Computed properties of Bi2Cl2I3Br (P1)

Bi2Cl2I3Br was modelled from ScClI2 (C2/m; itself a constructed crystal) by replacing 25% of the I by Br in an ordered pattern, then replacing Sc by Bi.

The geometry is from r2SCAN+D3(BJ) (our DFT code, 500 eV cutoff). Values from the hybrid HSE06+D3(BJ) (our DFT code) and rVV10 (our DFT code) follow a separate relaxation.

Computing times, on virtual CPUs of a shared AMD EPYC server
Method | k-points | One run
r2SCAN+D3(BJ) (our DFT code) | 4×4×4 | 2.4 min on 1 CPU
r2SCAN+D3(BJ) (VASP) | 4×4×4 | not given
rVV10 (our DFT code) | 4×4×4 | 94 s on 1 CPU
r2SCAN+rVV10 (VASP) | 4×4×4 | not given
PBE0-1/3 (our DFT code) | 2×2×2 | 69 s on 1 CPU
HSE06+D3(BJ) (our DFT code) | 3×3×3 | 78 s on 2 CPUs
One run is the wall time to compute the 8-atom cell from scratch, at fixed geometry with those k-points, plus any analysis of its bands, orbitals and charges, which differs between methods. Semilocal runs correct the energies, forces and stresses of HSE06+D3(BJ) (our DFT code) for a coarse k-mesh, and a single run's time leaves them out.

Spin-orbit coupling is left out of the properties listed below, though the crystal holds Bi and I. The formation energy's elemental references include the Br2 molecule and the I2 molecule. HSE06+D3(BJ) (our DFT code): In tests on layered crystals, this functional made a layer's own lattice about 1% too small, and put the layers about 3% too close. The HSE06+D3(BJ) k-mesh is coarse, which can put its gap about 0.05 eV off.

Triclinic, P1 (No. 1), with a = 7.156 Å, b = 7.202 Å, c = 7.324 Å, α = 100.9°, β = 118.0°, γ = 98.2°
Cl (0.202, 0.221, 0.208), (0.791, 0.766, 0.794)
Bi (0.162, 0.995, 0.833), (0.834, 0.996, 0.164)
Br (0.423, 0.758, 0.071)
I (0.581, 0.269, 0.926), (0.906, 0.259, 0.587), (0.101, 0.737, 0.417)

Property | r2SCAN+D3(BJ) | HSE06+D3(BJ) | rVV10
Band gap (eV) | 2.67 | 2.97 | 2.00
Formation energy (eV/atom) | −0.955 | −0.927 | −0.960
Volume per atom (Å³) | 39.43 | 36.70 | 38.71
Bulk modulus (GPa) | n/a | 12 | 11
Harmonic-mean electron mass (m_e) | 0.642 | 0.550 | 0.533
Harmonic-mean hole mass (m_e) | 0.97 | 0.80 | n/a

In r2SCAN+D3(BJ) the gap is indirect; the valence edge is mainly I p; the conduction edge is mainly Bi p. PBE0-1/3 typically makes a semiconductor's gap 1.1 eV too wide. The hybrid PBE0-1/3 in our DFT code disagrees on the band gap, giving 4.24 eV.

At 0 K, r2SCAN+D3(BJ) finds no imaginary vibration at the zone centre.